Relaxed point defects in Si3N4 (P63/m)

Each is one defect in a periodic cell, named by the atoms that it adds and removes. Nearby atoms may have rearranged, and its site needn't be the most stable one. Unless it was free, the lattice is the bulk crystal's, which may come from another functional.

One interstitial C atom (CN48Si36, charge -2), loosely relaxed in r2SCAN:
85
Lattice="3.8028 -6.5867 5.8113 -7.6057 0 5.8113 -3.8028 -6.5867 -5.8113" pbc="T T T"
N -2.743 -8.791 -2.154
N -6.167 -6.38 -2.175
N -2.438 -4.562 -2.152
N -9.001 -6.787 -0.754
N -1.002 -11.03 -0.686
Si -3.58 -9.255 -0.718
N -5.181 -8.576 -0.717
Si -6.19 -5.419 -0.72
Si -1.597 -5.119 -0.745
N -4.824 -4.364 -0.722
N -1.375 -1.971 -0.73
N -1.546 -6.83 -0.625
Si -6.024 -8.078 0.736
Si -9.071 -7.791 0.652
N -6.103 -6.371 0.683
N -2.42 -4.593 0.734
N -3.792 -2.191 0.733
Si -2.197 -1.532 0.736
Si -0.173 -10.501 0.752
N -2.804 -8.798 0.767
N -0.019 -8.771 0.775
N -7.625 -8.747 0.753
Si -1.426 -7.756 0.777
Si -4.036 -3.926 0.768
N -9.485 -6.871 1.991
N -7.584 -4.187 2.061
Si -2.405 -12.014 2.195
Si -5.389 -11.651 2.197
N -3.798 -10.984 2.202
N -1.012 -10.987 2.197
Si -3.621 -9.265 2.205
N -5.211 -8.587 2.191
N -1.436 -6.783 2.209
Si -6.469 -5.533 2.217
Si 1.385 -5.421 2.202
Si -1.603 -5.057 2.184
N -4.872 -4.41 2.19
N -0.003 -4.395 2.202
Si 0.243 -2.674 2.193
N -1.349 -1.965 2.187
Si -9.107 -5.047 2.261
C -8.061 -6.447 2.742
N -6.224 -11.236 3.649
N -0.013 -8.75 3.642
N -2.803 -8.743 3.647
Si 1.581 -8.082 3.645
Si -8.914 -7.687 3.648
Si -1.399 -7.722 3.649
N -2.436 -4.602 3.644
Si -4.048 -3.921 3.615
N -3.794 -2.19 3.627
N -6.593 -2.118 3.632
Si -2.2 -1.521 3.641
Si -5.166 -1.143 3.618
Si -7.801 -10.518 3.676
Si -0.204 -10.471 3.65
N -7.585 -8.836 3.731
Si -6.018 -8.089 3.664
N -5.892 -6.369 3.73
N 1.404 -6.36 3.661
N -7.599 -4.443 5.043
Si -7.417 -2.73 5.042
Si -5.375 -11.643 5.118
N -3.777 -10.974 5.066
Si -3.596 -9.252 5.107
N -5.191 -8.594 5.123
N -1.378 -6.759 5.084
Si -6.161 -5.425 5.108
Si 1.38 -5.425 5.115
Si -1.595 -5.041 5.093
N 0.001 -4.386 5.114
N -4.816 -4.339 5.125
N -2.785 -8.639 6.508
Si -1.345 -7.713 6.526
N -6.606 -2.291 6.483
N -6.185 -11.144 6.556
Si -6.032 -8.096 6.552
N -6.189 -6.365 6.564
N 1.41 -6.388 6.557
N -2.429 -4.606 6.557
Si -4.008 -3.876 6.569
Si -3.578 -9.132 7.962
N -5.178 -8.465 8.008
N -1.38 -6.781 7.982
N -4.809 -4.412 8.02

One interstitial C atom (CN48Si36, charge -1, atomic moments summing to 0.5 μB), loosely relaxed in r2SCAN:
85
Lattice="3.8028 -6.5867 5.8113 -7.6057 0 5.8113 -3.8028 -6.5867 -5.8113" pbc="T T T"
N -2.713 -8.705 -2.163
N -6.176 -6.385 -2.173
N -2.439 -4.6 -2.191
N -9.043 -6.783 -0.856
N -1.055 -11.005 -0.71
Si -3.577 -9.233 -0.717
N -5.178 -8.564 -0.715
Si -6.205 -5.442 -0.707
Si -1.597 -5.077 -0.729
N -4.825 -4.399 -0.719
N -1.373 -1.984 -0.721
N -1.459 -6.79 -0.574
Si -9.04 -7.721 0.568
Si -0.262 -10.425 0.713
Si -6.02 -8.091 0.746
N -6.151 -6.388 0.711
N -2.431 -4.591 0.74
N -3.797 -2.211 0.736
Si -2.204 -1.543 0.742
N -2.796 -8.77 0.769
N -7.635 -8.729 0.76
N -0.039 -8.72 0.812
Si -1.426 -7.709 0.841
Si -4.062 -3.943 0.781
N -9.178 -6.525 1.728
Si -9.266 -4.873 2.073
N -7.65 -4.299 2.137
Si -2.41 -12.026 2.191
Si -5.391 -11.665 2.162
N -3.799 -10.994 2.187
N -1.023 -10.98 2.181
Si -3.61 -9.279 2.208
N -5.198 -8.591 2.203
Si 1.388 -5.411 2.215
Si -1.597 -5.023 2.198
N -4.909 -4.439 2.203
N 0.012 -4.359 2.207
Si -7.381 -2.635 2.17
Si 0.261 -2.636 2.19
N -1.344 -1.961 2.196
N -1.444 -6.751 2.257
Si -6.495 -5.614 2.278
C -8.103 -6.717 2.654
N -6.222 -11.258 3.602
Si -0.221 -10.485 3.65
N -2.445 -4.58 3.645
Si -4.067 -3.925 3.617
N -6.59 -2.167 3.623
N -3.806 -2.196 3.614
Si -2.212 -1.526 3.642
Si -5.185 -1.16 3.56
Si -7.783 -10.56 3.675
N -2.79 -8.769 3.654
N -0.013 -8.764 3.659
Si -5.941 -8.122 3.709
Si 1.584 -8.097 3.654
Si -1.398 -7.726 3.67
N 1.404 -6.371 3.659
N -5.907 -6.404 3.774
N -7.489 -8.901 3.86
Si -8.807 -7.807 3.865
Si -5.392 -11.646 5.066
N -3.791 -10.996 5.087
Si -3.575 -9.282 5.119
N -1.402 -6.763 5.098
Si -6.157 -5.43 5.136
Si 1.355 -5.433 5.111
Si -1.609 -5.034 5.087
N -7.591 -4.43 5.062
N -0.007 -4.368 5.094
N -4.827 -4.331 5.133
Si -7.4 -2.709 5.06
N -5.138 -8.579 5.166
N -6.265 -11 6.426
N -2.76 -8.739 6.538
Si -1.356 -7.743 6.52
N -2.435 -4.587 6.544
N -6.588 -2.2 6.5
Si -6.022 -8.097 6.574
N -6.169 -6.364 6.592
N 1.4 -6.397 6.552
Si -4.015 -3.862 6.57
N -1.397 -6.793 7.943
N -5.182 -8.535 8.021
N -4.816 -4.384 8.024

One interstitial C atom (CN48Si36, charge +1, atomic moments summing to 0.6 μB), loosely relaxed in r2SCAN:
85
Lattice="3.8028 -6.5867 5.8113 -7.6057 0 5.8113 -3.8028 -6.5867 -5.8113" pbc="T T T"
N -2.794 -8.755 -2.188
N -2.389 -4.571 -2.199
Si -4.042 -4.149 -2.181
N -6.38 -6.463 -2.116
N -1.489 -6.723 -0.773
N -1.414 -1.978 -0.776
Si -3.6 -9.262 -0.74
N -5.188 -8.569 -0.729
N -9.019 -6.815 -0.746
Si -6.281 -5.478 -0.71
Si -1.577 -5.006 -0.738
N -4.834 -4.493 -0.718
N -1.016 -11.033 -0.635
N -3.836 -2.227 0.599
N -7.61 -8.778 0.731
N -2.775 -8.756 0.711
Si -6.023 -8.114 0.726
Si -8.991 -7.741 0.716
Si -1.49 -7.589 0.689
N -6.216 -6.397 0.746
N -2.414 -4.558 0.712
Si -4.028 -3.939 0.712
Si -2.247 -1.553 0.692
N 0.077 -8.306 0.796
Si -0.238 -10.85 0.915
C -0.123 -9.245 1.772
Si -2.557 -12.17 2.215
Si -5.431 -11.664 2.173
N -3.827 -11.002 2.166
Si -3.61 -9.289 2.154
N -5.186 -8.566 2.179
N -8.996 -6.802 2.178
N -1.559 -6.726 2.181
Si -6.217 -5.436 2.179
Si 1.402 -5.357 2.189
Si -9.152 -5.084 2.175
Si -1.607 -5.002 2.181
N -7.587 -4.384 2.174
N -4.813 -4.428 2.168
N -0.006 -4.365 2.174
Si -7.372 -2.675 2.16
Si 0.194 -2.644 2.166
N -1.404 -1.963 2.16
N -0.998 -11.511 2.3
N -0.067 -8.889 3.238
N -6.242 -11.211 3.642
N -2.789 -8.823 3.609
Si -6.013 -8.084 3.632
Si 1.634 -8.085 3.564
Si -8.997 -7.732 3.63
Si -1.493 -7.713 3.574
N -6.192 -6.359 3.642
N 1.373 -6.38 3.613
N -2.426 -4.57 3.638
Si -4.017 -3.906 3.618
N -6.594 -2.16 3.613
N -3.824 -2.214 3.567
Si -2.243 -1.561 3.635
Si -5.18 -1.159 3.609
Si -7.81 -10.476 3.71
N -7.605 -8.76 3.712
N -1.422 -6.811 5.036
Si -5.396 -11.69 5.072
N -3.821 -10.988 5.089
Si -3.597 -9.285 5.073
N -5.138 -8.504 5.066
Si -6.194 -5.356 5.061
Si 1.344 -5.447 5.1
Si -1.606 -5.063 5.074
N -7.596 -4.357 5.074
N -0.013 -4.391 5.081
N -4.816 -4.341 5.07
Si -7.399 -2.645 5.063
N -6.207 -11.29 6.534
N -2.778 -8.78 6.511
Si -5.863 -7.905 6.495
Si -1.393 -7.749 6.502
N 1.288 -6.439 6.513
N -6.021 -6.219 6.526
N -2.454 -4.641 6.53
N -6.616 -2.139 6.523
Si -4.022 -3.901 6.555
N -5.134 -8.505 7.94
N -1.415 -6.802 7.959
N -4.816 -4.342 8.053

One interstitial C atom (CN48Si36, charge +3, atomic moments summing to 0.6 μB), loosely relaxed in r2SCAN:
85
Lattice="3.8028 -6.5867 5.8113 -7.6057 0 5.8113 -3.8028 -6.5867 -5.8113" pbc="T T T"
N -2.787 -8.805 -2.188
N -6.202 -6.388 -2.184
N -2.475 -4.612 -2.179
Si -6.2 -5.442 -0.756
N -1.031 -11.082 -0.709
Si -3.602 -9.276 -0.728
N -5.182 -8.573 -0.723
N -9.064 -6.767 -0.735
N -1.438 -6.819 -0.73
Si -1.717 -5.137 -0.726
N -4.829 -4.396 -0.727
N -1.397 -1.967 -0.726
Si -0.243 -10.514 0.727
N -7.619 -8.779 0.743
N -2.781 -8.777 0.717
N -0.017 -8.805 0.697
Si -6.013 -8.143 0.73
Si -9.005 -7.75 0.714
Si -1.392 -7.757 0.73
N -6.165 -6.409 0.688
N -2.43 -4.604 0.721
Si -3.997 -3.872 0.697
N -3.816 -2.171 0.736
Si -2.222 -1.515 0.742
Si -6.063 -5.453 2.052
N -0.004 -4.409 2.095
Si -2.418 -12.034 2.18
Si -5.361 -11.623 2.156
N -3.782 -10.976 2.21
N -1.029 -11.006 2.175
Si -3.545 -9.268 2.172
N -5.171 -8.6 2.187
N -9.057 -6.817 2.17
N -1.42 -6.797 2.172
Si 1.351 -5.468 2.199
Si -9.326 -5.131 2.179
Si -1.598 -5.078 2.172
N -4.769 -4.402 2.163
Si 0.194 -2.691 2.175
N -1.378 -1.978 2.18
N -7.612 -4.405 2.322
N -6.157 -10.923 3.644
Si -7.956 -10.561 3.642
Si -0.256 -10.472 3.622
N -7.68 -8.861 3.628
Si -6.007 -8.949 3.63
N -2.77 -8.778 3.641
N -0.02 -8.775 3.626
Si 1.558 -8.11 3.633
Si -9.012 -7.767 3.628
Si -1.391 -7.726 3.638
N 1.372 -6.396 3.641
N -6.505 -6.02 3.625
C -7.501 -5.008 3.626
N -2.415 -4.605 3.623
Si -3.976 -3.889 3.63
N -6.584 -2.171 3.635
N -3.809 -2.18 3.64
Si -2.202 -1.523 3.636
Si -5.173 -1.134 3.633
N -7.612 -4.409 4.929
Si -5.368 -11.633 5.122
Si -3.545 -9.264 5.102
N -5.171 -8.609 5.08
N -1.438 -6.781 5.093
Si 1.336 -5.468 5.102
Si -1.595 -5.058 5.08
N -4.762 -4.421 5.099
N -0.007 -4.399 5.078
Si -7.415 -2.572 5.079
N -3.778 -10.984 5.171
Si -6.07 -5.461 5.203
N -6.239 -11.186 6.538
Si -6.039 -8.155 6.519
Si -1.383 -7.709 6.547
N -2.406 -4.582 6.545
N -6.59 -2.211 6.525
N -2.78 -8.76 6.561
N -6.192 -6.426 6.561
N 1.374 -6.394 6.552
Si -3.986 -3.907 6.565
Si -3.606 -9.151 8
N -5.204 -8.567 7.989
N -1.463 -6.755 8.014
N -4.823 -4.488 7.978

One interstitial Be atom (BeN48Si36, charge +2), loosely relaxed in r2SCAN:
85
Lattice="3.8028 -6.5867 5.8113 -7.6057 0 5.8113 -3.8028 -6.5867 -5.8113" pbc="T T T"
N -2.812 -8.788 -2.183
Si -1.44 -7.779 -2.184
N -6.199 -6.384 -2.195
N -2.436 -4.619 -2.18
N -1.419 -6.782 -0.751
Si -6.227 -5.428 -0.764
N -1.04 -10.988 -0.734
Si -3.606 -9.285 -0.724
N -5.184 -8.577 -0.734
N -9.042 -6.8 -0.727
Si -1.712 -5.081 -0.667
N -4.823 -4.408 -0.731
N -1.387 -2.014 -0.724
Si -0.251 -10.483 0.71
N -7.606 -8.774 0.738
N -2.792 -8.761 0.719
N -0.009 -8.775 0.714
Si -6.008 -8.125 0.711
Si -8.996 -7.76 0.714
Si -1.39 -7.746 0.734
N -6.173 -6.396 0.68
Si -4.025 -3.874 0.713
N -3.813 -2.178 0.723
Si -2.216 -1.518 0.729
N -2.454 -4.604 0.764
Si -6.103 -5.449 2.07
Si -9.324 -5.088 2.116
N -0.002 -4.411 2.149
Si -2.428 -12.021 2.168
Si -5.395 -11.655 2.184
N -3.806 -10.975 2.184
N -1.023 -10.998 2.17
Si -3.594 -9.258 2.182
N -5.176 -8.513 2.188
N -9.052 -6.795 2.185
N -1.421 -6.795 2.179
Si 1.389 -5.436 2.217
Si -1.593 -5.077 2.203
N -7.619 -4.477 2.243
N -4.799 -4.396 2.179
Si -7.401 -2.679 2.187
Si 0.191 -2.694 2.175
N -1.383 -1.985 2.173
N -6.232 -11.18 3.628
Si -7.826 -10.502 3.636
Si -0.24 -10.481 3.621
N -7.633 -8.772 3.631
N -2.786 -8.775 3.636
N -0.01 -8.779 3.628
Si -6.041 -8.134 3.631
Si 1.582 -8.122 3.636
Si -1.395 -7.742 3.638
N 1.421 -6.399 3.644
N -6.277 -6.323 3.635
Be -7.608 -5.329 3.644
N -2.426 -4.619 3.642
Si -3.984 -3.893 3.639
N -6.583 -2.22 3.633
N -3.806 -2.189 3.634
Si -2.208 -1.521 3.626
Si -5.191 -1.16 3.63
N -7.61 -4.466 5.032
Si -5.404 -11.66 5.062
N -3.814 -10.984 5.115
Si -3.6 -9.265 5.08
N -5.179 -8.525 5.076
N -1.443 -6.799 5.093
Si 1.377 -5.442 5.088
Si -1.597 -5.074 5.097
N -4.782 -4.403 5.102
N -0.005 -4.41 5.082
Si -7.402 -2.669 5.082
Si -6.092 -5.449 5.202
N -6.262 -11.183 6.496
N -2.789 -8.807 6.549
Si -6.017 -8.137 6.548
Si -1.402 -7.741 6.543
N 1.416 -6.386 6.534
N -2.417 -4.602 6.549
N -6.589 -2.214 6.532
N -6.159 -6.406 6.585
Si -3.987 -3.9 6.569
N -5.191 -8.614 7.996
N -1.441 -6.797 7.996
N -4.825 -4.406 7.995

One interstitial Be atom (BeN48Si36, charge -2), loosely relaxed in r2SCAN:
85
Lattice="3.8028 -6.5867 5.8113 -7.6057 0 5.8113 -3.8028 -6.5867 -5.8113" pbc="T T T"
N -2.802 -8.753 -2.181
N -6.169 -6.38 -2.18
N -2.422 -4.619 -2.169
N -1.374 -1.983 -0.765
N -1.046 -11.051 -0.703
Si -3.592 -9.259 -0.737
N -5.177 -8.554 -0.728
N -8.962 -6.754 -0.714
N -1.423 -6.809 -0.74
Si -6.191 -5.431 -0.714
Si -1.588 -5.088 -0.735
N -4.788 -4.431 -0.73
Si -0.205 -10.526 0.692
N -7.612 -8.762 0.687
N -0.075 -8.807 0.695
N -2.816 -8.747 0.722
Si -6.019 -8.088 0.728
Si -8.99 -7.709 0.742
Si -1.414 -7.747 0.706
N -6.183 -6.367 0.733
N -2.429 -4.623 0.722
Si -4.014 -3.918 0.728
N -3.79 -2.2 0.718
Si -2.197 -1.535 0.704
N -3.733 -10.965 2.14
Si 1.319 -5.436 2.127
Si -2.385 -12.027 2.169
Si -5.319 -11.613 2.2
N -0.982 -11.029 2.17
Si -3.606 -9.242 2.178
N -5.184 -8.558 2.162
N -9.01 -6.773 2.191
N -1.437 -6.798 2.173
Si -6.28 -5.368 2.189
Si -1.618 -5.073 2.181
Si -9.129 -4.996 2.181
N -4.803 -4.424 2.173
N -0.042 -4.39 2.179
N -7.59 -4.292 2.197
Si 0.223 -2.676 2.181
N -1.367 -1.971 2.164
Si -7.748 -11.096 3.578
Si -0.197 -10.522 3.625
N -7.621 -8.885 3.607
N -2.821 -8.736 3.633
Si -6.083 -8.18 3.623
Si 1.515 -8.15 3.605
Si -8.93 -7.809 3.616
Si -1.418 -7.737 3.636
N -6.201 -6.403 3.614
N 1.337 -6.402 3.6
N -2.436 -4.62 3.641
Si -4.026 -3.915 3.623
N -3.761 -2.201 3.625
Si -2.185 -1.518 3.623
N -5.977 -10.979 3.652
N -0.07 -8.799 3.664
N -6.457 -2.252 3.723
Si -5.123 -1.157 3.679
Si -5.312 -11.604 5.098
N -3.727 -10.958 5.108
Si -3.598 -9.239 5.11
N -5.192 -8.555 5.096
N -1.396 -6.772 5.082
Si -6.221 -5.468 5.062
Si 1.357 -5.45 5.08
Si -1.605 -5.055 5.1
N -7.6 -4.415 5.117
N -4.807 -4.443 5.073
N -0.013 -4.39 5.086
Si -7.368 -2.704 5.085
N -6.215 -11.208 6.519
N -2.753 -8.721 6.504
Si -6.096 -8.16 6.517
Si -1.359 -7.729 6.535
N -6.249 -6.424 6.518
N 1.393 -6.406 6.534
Si -4.042 -3.886 6.531
N -6.602 -2.147 6.543
N -2.43 -4.606 6.57
N -4.954 -4.337 7.893
N -5.431 -8.784 7.965
Si -3.66 -8.675 8.034
N -1.343 -6.776 8.017
Be -3.791 -6.592 8.702

One interstitial Be atom (BeN48Si36, charge -4), loosely relaxed in r2SCAN:
85
Lattice="3.8028 -6.5867 5.8113 -7.6057 0 5.8113 -3.8028 -6.5867 -5.8113" pbc="T T T"
N -2.803 -8.702 -2.183
Si -5.923 -8.06 -2.154
N -6.149 -6.336 -2.175
N -2.445 -4.603 -2.212
N -1.015 -11.188 -0.777
Si -3.569 -9.241 -0.739
N -5.136 -8.499 -0.693
N -8.831 -6.767 -0.73
N -1.473 -6.697 -0.737
Si -6.209 -5.376 -0.722
Si -1.577 -4.946 -0.742
N -4.8 -4.383 -0.744
N -1.693 -2.303 -0.549
Si -0.224 -10.525 0.591
N -0.132 -8.799 0.575
N -7.592 -8.779 0.73
N -2.805 -8.725 0.72
Si -6.018 -8.059 0.743
Si -8.971 -7.716 0.727
Si -1.421 -7.691 0.673
N -6.195 -6.319 0.736
Si -4.022 -3.901 0.734
N -2.46 -4.631 0.751
N -3.922 -2.194 0.824
Si -2.326 -1.566 0.792
N -0.985 -10.997 2.118
N -9.038 -6.711 2.14
Si 1.321 -5.482 2.136
Si -9.192 -4.98 2.139
Si -2.385 -11.999 2.158
Si -5.306 -11.615 2.181
N -3.738 -10.919 2.173
Si -3.588 -9.193 2.184
N -5.154 -8.485 2.167
N -1.415 -6.779 2.165
Si -6.257 -5.321 2.191
Si -1.605 -5.059 2.179
N -4.796 -4.397 2.193
N -0.013 -4.372 2.174
N -7.617 -4.261 2.174
Si 0.235 -2.647 2.163
N -1.36 -1.943 2.2
N -6.12 -11.189 3.617
Si -0.195 -10.456 3.586
N 0.012 -8.771 3.608
N -2.778 -8.705 3.634
N -7.616 -8.62 3.56
Si 1.795 -8.197 3.602
Si -6.101 -8.041 3.582
Si -8.949 -7.689 3.609
Si -1.324 -7.734 3.624
N 1.295 -6.431 3.609
N -6.162 -6.268 3.616
N -2.424 -4.617 3.644
N -6.271 -2.234 3.562
Si -5.006 -1.136 3.618
Si -4.009 -3.875 3.659
N -3.659 -2.184 3.655
N -5.214 -8.5 4.999
Si -7.524 -2.392 5.028
Si -5.323 -11.638 5.065
N -3.763 -10.903 5.081
Si -3.635 -9.165 5.086
N -1.397 -6.773 5.086
Si 1.331 -5.492 5.075
Si -6.255 -5.334 5.063
Si -1.593 -5.056 5.094
N -4.78 -4.4 5.127
N -0.001 -4.376 5.087
N -7.6 -4.249 5.051
Si -6.158 -8.13 6.399
N -6.235 -11.213 6.461
N -2.886 -8.623 6.53
N -6.325 -6.388 6.464
Si -1.442 -7.712 6.563
N 1.353 -6.416 6.556
N -2.384 -4.59 6.56
Si -4.004 -3.92 6.623
N -6.568 -2.141 6.55
N -5.477 -8.807 7.755
N -1.262 -6.738 7.981
N -4.8 -4.61 7.977
Si -3.745 -9.017 8.054
Si -3.938 -5.32 9.42
Be -3.697 -7.415 9.494

One interstitial Be atom (BeN48Si36, charge -3, atomic moments summing to 0.5 μB), loosely relaxed in r2SCAN:
85
Lattice="3.8028 -6.5867 5.8113 -7.6057 0 5.8113 -3.8028 -6.5867 -5.8113" pbc="T T T"
N -2.803 -8.713 -2.195
N -6.168 -6.338 -2.171
N -2.435 -4.601 -2.209
Si -5.939 -8.061 -2.143
N -1.009 -11.193 -0.76
Si -3.572 -9.238 -0.744
N -5.145 -8.507 -0.694
N -8.873 -6.76 -0.734
N -1.469 -6.724 -0.741
Si -6.204 -5.379 -0.721
Si -1.588 -4.994 -0.746
N -4.798 -4.382 -0.744
N -1.642 -2.229 -0.524
Si -0.218 -10.524 0.609
N -0.103 -8.802 0.603
N -7.601 -8.777 0.726
N -2.794 -8.734 0.712
Si -6.018 -8.068 0.744
Si -8.982 -7.72 0.719
Si -1.408 -7.705 0.678
N -6.193 -6.328 0.732
N -2.457 -4.627 0.737
Si -4.022 -3.896 0.73
N -3.91 -2.189 0.817
Si -2.323 -1.545 0.817
N -0.982 -10.999 2.128
N -9.049 -6.734 2.141
Si 1.309 -5.477 2.137
Si -9.2 -5.014 2.146
Si -2.388 -11.993 2.167
Si -5.308 -11.601 2.179
N -3.738 -10.916 2.177
Si -3.58 -9.193 2.179
N -5.152 -8.494 2.163
N -1.407 -6.78 2.16
Si -6.24 -5.351 2.187
Si -1.604 -5.06 2.17
N -4.808 -4.38 2.192
N -0.019 -4.364 2.155
N -7.614 -4.303 2.174
Si 0.219 -2.639 2.156
N -1.37 -1.937 2.217
N -6.116 -11.165 3.619
Si -0.191 -10.456 3.591
N 0.038 -8.771 3.612
N -2.758 -8.711 3.628
N -7.609 -8.642 3.57
Si 1.801 -8.172 3.624
Si -6.092 -8.06 3.581
Si -8.946 -7.718 3.607
Si -1.307 -7.731 3.622
N 1.272 -6.414 3.614
N -6.152 -6.287 3.613
N -2.425 -4.618 3.637
N -6.372 -2.147 3.574
Si -5.015 -1.116 3.617
Si -4.001 -3.886 3.655
N -3.688 -2.184 3.656
N -5.196 -8.501 4.999
N -7.609 -4.287 5.037
Si -7.534 -2.494 5.02
Si -5.318 -11.618 5.068
N -3.755 -10.903 5.086
Si -3.618 -9.168 5.076
N -1.401 -6.772 5.085
Si 1.319 -5.482 5.082
Si -6.245 -5.356 5.058
Si -1.594 -5.054 5.091
N -4.794 -4.387 5.118
N -0.007 -4.37 5.086
Si -6.134 -8.12 6.395
N -6.222 -11.197 6.475
N -2.868 -8.644 6.54
N -6.32 -6.385 6.463
N -6.601 -2.124 6.514
Si -1.433 -7.708 6.555
N 1.342 -6.404 6.566
N -2.391 -4.588 6.556
Si -4.006 -3.916 6.614
N -5.399 -8.723 7.768
Si -3.723 -9.118 8.021
N -1.296 -6.736 7.981
N -4.804 -4.606 7.971
Si -3.944 -5.247 9.421
Be -3.72 -7.375 9.489

One interstitial Be atom (BeN96Si72, charge -1, atomic moments summing to 0.4 μB), loosely relaxed in r2SCAN:
169
Lattice="0 13.1734 0 11.4085 6.5867 0 -3.8028 6.5867 -11.6226" pbc="T T T"
N -2.419 8.564 -10.899
N 1.021 11.003 -10.892
N 3.805 10.976 -10.893
Si -2.21 11.655 -10.893
Si 5.397 11.652 -10.903
Si 2.423 12.019 -10.892
N -2.397 13.377 -10.891
N 5.203 13.373 -10.898
N 1.377 15.148 -10.89
Si -0.211 15.844 -10.898
Si 7.394 15.847 -10.903
N -2.789 17.589 -10.889
N -0.005 17.564 -10.897
N 4.819 17.589 -10.894
N 7.609 17.562 -10.888
Si 1.591 18.235 -10.895
Si -1.384 18.61 -10.897
Si 6.228 18.6 -10.899
N 1.42 19.96 -10.889
N 5.18 21.72 -10.894
Si 3.599 22.431 -10.894
N -1.41 6.383 -9.442
Si -1.591 8.109 -9.445
N 0.002 8.784 -9.441
N 2.786 8.763 -9.441
Si 0.212 10.502 -9.443
N -1.373 11.203 -9.439
N 6.23 11.203 -9.446
N 2.395 12.97 -9.439
Si -2.422 14.327 -9.443
Si 5.187 14.327 -9.448
Si 2.213 14.694 -9.44
N -1.019 15.347 -9.446
N 6.593 15.342 -9.444
N 3.805 15.368 -9.444
Si 4.013 17.086 -9.445
N 2.425 17.785 -9.44
N 6.198 19.553 -9.444
Si 1.383 20.916 -9.442
Si 6.017 21.277 -9.443
N 7.607 21.957 -9.438
Si 7.815 23.674 -9.439
Si -1.382 5.433 -7.99
N -2.431 8.558 -7.995
Si 3.592 9.262 -7.989
N 1.012 11.005 -7.991
N 3.799 10.979 -7.989
Si -2.212 11.652 -7.989
Si 5.391 11.654 -7.994
Si 2.417 12.02 -7.985
N -2.394 13.378 -7.991
N 5.209 13.378 -7.994
N 1.374 15.144 -7.988
Si -0.211 15.846 -7.995
Si 7.393 15.846 -7.992
N -0.002 17.563 -7.996
N 4.819 17.584 -7.992
N 7.603 17.564 -7.992
Si 1.588 18.244 -7.99
Si 6.222 18.604 -7.992
N 1.407 19.967 -7.99
N 5.18 21.736 -7.994
N 8.623 24.174 -7.989
N -1.407 6.384 -6.543
Si 1.378 7.747 -6.536
Si -1.594 8.106 -6.541
N -0.004 8.784 -6.546
N 2.786 8.758 -6.54
Si 0.211 10.498 -6.533
Si 7.816 10.503 -6.536
N -1.383 11.197 -6.534
N 6.227 11.199 -6.544
N 2.4 12.974 -6.535
Si 5.182 14.329 -6.541
Si 2.207 14.696 -6.53
N -1.015 15.346 -6.545
N 6.584 15.344 -6.542
N 3.799 15.372 -6.541
Si 4.006 17.089 -6.54
N 2.426 17.801 -6.54
N 6.186 19.561 -6.544
Si 8.989 20.911 -6.536
Si 6.014 21.285 -6.539
N 7.609 21.957 -6.537
N 0.003 4.41 -5.102
Si 1.592 5.09 -5.085
Si -1.38 5.449 -5.078
N 1.398 6.813 -5.08
N 5.174 8.558 -5.089
Si 3.586 9.26 -5.082
N 1.046 10.985 -5.108
N 3.81 10.975 -5.086
N 8.617 11.022 -5.091
Si 5.399 11.652 -5.085
Si 2.432 12.02 -5.082
N 5.226 13.377 -5.092
N 8.976 15.126 -5.093
N 1.375 15.153 -5.072
Si 7.396 15.836 -5.086
Si -0.219 15.872 -5.091
N 4.804 17.594 -5.091
N 7.565 17.556 -5.11
Si 9.156 18.214 -5.09
Si 6.203 18.608 -5.093
N 8.985 19.947 -5.091
N -1.107 2.267 -3.683
N 3.839 15.379 -3.655
N 2.429 4.635 -3.643
N 6.176 6.38 -3.637
Si 1.354 7.775 -3.623
Si 6.002 8.106 -3.633
N 2.793 8.753 -3.629
N 7.586 8.788 -3.642
N 0.009 8.859 -3.629
Si 7.823 10.501 -3.636
Si 0.18 10.663 -3.619
N 6.234 11.204 -3.634
N 2.489 12.977 -3.622
N 10.024 12.983 -3.625
Si 5.199 14.324 -3.634
Si 2.25 14.717 -3.626
Si 9.844 14.73 -3.629
N 6.599 15.339 -3.631
Si 4.006 17.098 -3.633
N 9.864 17.604 -3.64
Si 8.961 20.915 -3.65
Be 0.013 13.165 -2.916
Si -0.179 2.5 -2.196
N -0.009 4.31 -2.183
Si 1.563 5.027 -2.182
Si 6.209 5.437 -2.177
N 1.384 6.776 -2.186
N 5.174 8.556 -2.177
Si 3.587 9.258 -2.176
N 3.822 10.972 -2.17
N 8.615 11.008 -2.182
Si 5.407 11.654 -2.179
Si 2.451 12.019 -2.159
Si 10.055 11.983 -2.189
N 5.231 13.381 -2.174
N 8.979 15.125 -2.169
N 1.549 15.337 -2.169
Si 7.402 15.835 -2.178
N 4.81 17.594 -2.18
N 7.569 17.554 -2.157
Si 9.157 18.22 -2.184
N 8.91 19.957 -2.188
N 1.098 10.921 -2.131
Si 4.012 3.925 -0.725
N 2.433 4.635 -0.718
N 6.181 6.383 -0.719
Si 1.379 7.724 -0.734
Si 8.975 7.74 -0.729
Si 6.009 8.108 -0.726
N 2.789 8.741 -0.721
N -0.003 8.766 -0.711
N 7.598 8.786 -0.723
N 10.364 8.77 -0.705
Si 0.217 10.478 -0.72
Si 7.821 10.501 -0.729
N 6.234 11.202 -0.721
N 10.012 12.947 -0.732
N 2.424 12.988 -0.719
Si 5.206 14.326 -0.719
Si 2.254 14.722 -0.72
Si 9.817 14.67 -0.727
N 6.605 15.339 -0.721
N 3.844 15.378 -0.7
N 10.031 17.782 -0.738
